Relaxed structures: Fm-3m NbN(100) on Pnnm Pd2B(010)

3 cells of NbN(100) on 2 of Pd2B(010), with [011] along [001]; the film is strained by +0.7% and +0.7% in the plane and +0.0% along its normal. The learned potential PET-MAD placed the film on the substrate, for up to three pairs of terminations. DFT then relaxed up to 6 Å on each side of the interface, with the rest of the substrate held and the rest of the film rigid, and the same atoms of each slab alone.

The interface (10 B, 18 N, 18 Nb and 20 Pd atoms), relaxed in r2SCAN+rVV10:
66
Lattice="3.1368 0 0 0 9.4032 0 0 0 38.4" pbc="T T F"
Pd 1.566 3.557 6.814
Pd 1.566 8.259 6.814
B 3.135 0.017 7.436
B 3.135 4.719 7.436
Pd 1.567 1.192 8.195
Pd 1.567 5.894 8.195
Pd 3.136 3.529 9.255
Pd 3.136 8.231 9.255
B 1.565 2.343 9.997
B 1.565 7.045 9.997
Pd 3.135 1.194 10.804
Pd 3.135 5.896 10.804
Pd 1.568 3.541 11.768
Pd 1.568 8.242 11.768
B 0 0 12.567
B 0 4.702 12.567
Pd 1.568 5.839 13.337
Pd 1.568 1.122 13.435
Pd 0 3.488 14.321
Pd 0 8.161 14.287
B 1.569 6.985 15.078
B 1.568 2.414 15.19
Pd 0.001 5.811 15.87
Pd 0 1.299 16.021
Pd 1.568 8.343 16.704
Pd 1.57 3.506 17.114
B 0 9.32 17.632
B 0.001 4.723 17.794
Pd 1.57 6.061 18.16
Pd 1.568 0.995 18.503
N 1.572 7.191 20.133
Nb 0 2.614 20.442
Nb 0.003 5.691 20.529
Nb 0.004 8.634 20.451
N 1.569 0.929 20.612
N 1.569 4.059 20.651
N 3.135 2.403 22.525
Nb 1.565 7.131 22.458
N 3.132 8.719 22.55
N 3.135 5.567 22.723
Nb 1.562 0.85 22.807
Nb 1.567 3.921 22.815
N 1.577 7.325 24.679
Nb 0.004 2.634 24.786
Nb 0.011 8.871 24.844
N 1.573 1.049 24.966
N 1.572 4.196 24.962
Nb 0.01 5.865 24.967
Nb 1.554 0.83 27.035
N 3.123 2.398 27.035
Nb 1.554 3.965 27.035
N 3.123 5.532 27.035
Nb 1.554 7.099 27.035
N 3.123 8.666 27.035
N 1.558 0.836 29.194
N 1.558 3.97 29.194
N 1.558 7.104 29.194
Nb 3.125 2.401 29.37
Nb 3.125 5.536 29.37
Nb 3.125 8.67 29.37
Nb 1.56 0.833 31.294
Nb 1.56 3.967 31.294
Nb 1.56 7.102 31.294
N 3.131 2.402 31.565
N 3.131 5.536 31.565
N 3.131 8.671 31.565

The strained slab of Fm-3m NbN(100) alone (18 N and 18 Nb atoms), relaxed in r2SCAN+rVV10:
36
Lattice="3.1368 0 0 0 9.4032 0 0 0 25.6" pbc="T T F"
N 1.605 1.048 7.11
N 1.607 4.183 7.106
N 1.602 7.317 7.105
Nb 0.046 2.621 7.453
Nb 0.036 5.755 7.452
Nb 0.035 8.887 7.453
Nb 1.581 0.916 9.41
Nb 1.582 4.051 9.408
Nb 1.586 7.185 9.409
N 0.013 2.482 9.568
N 0.016 5.617 9.566
N 0.015 8.751 9.567
N 1.607 1.05 11.619
N 1.606 4.184 11.618
N 1.607 7.319 11.618
Nb 0.039 2.663 11.853
Nb 0.041 5.797 11.852
Nb 0.04 8.932 11.852
Nb 1.568 0.634 13.899
N 0 2.201 13.899
Nb 1.568 3.768 13.899
N 0 5.336 13.899
Nb 1.568 6.903 13.899
N 0 8.47 13.899
N 1.573 0.639 16.059
N 1.573 3.774 16.059
N 1.573 6.908 16.059
Nb 0.003 2.205 16.235
Nb 0.003 5.339 16.235
Nb 0.003 8.474 16.235
Nb 1.574 0.636 18.158
Nb 1.574 3.771 18.158
Nb 1.574 6.905 18.158
N 0.008 2.205 18.429
N 0.008 5.34 18.429
N 0.008 8.474 18.429
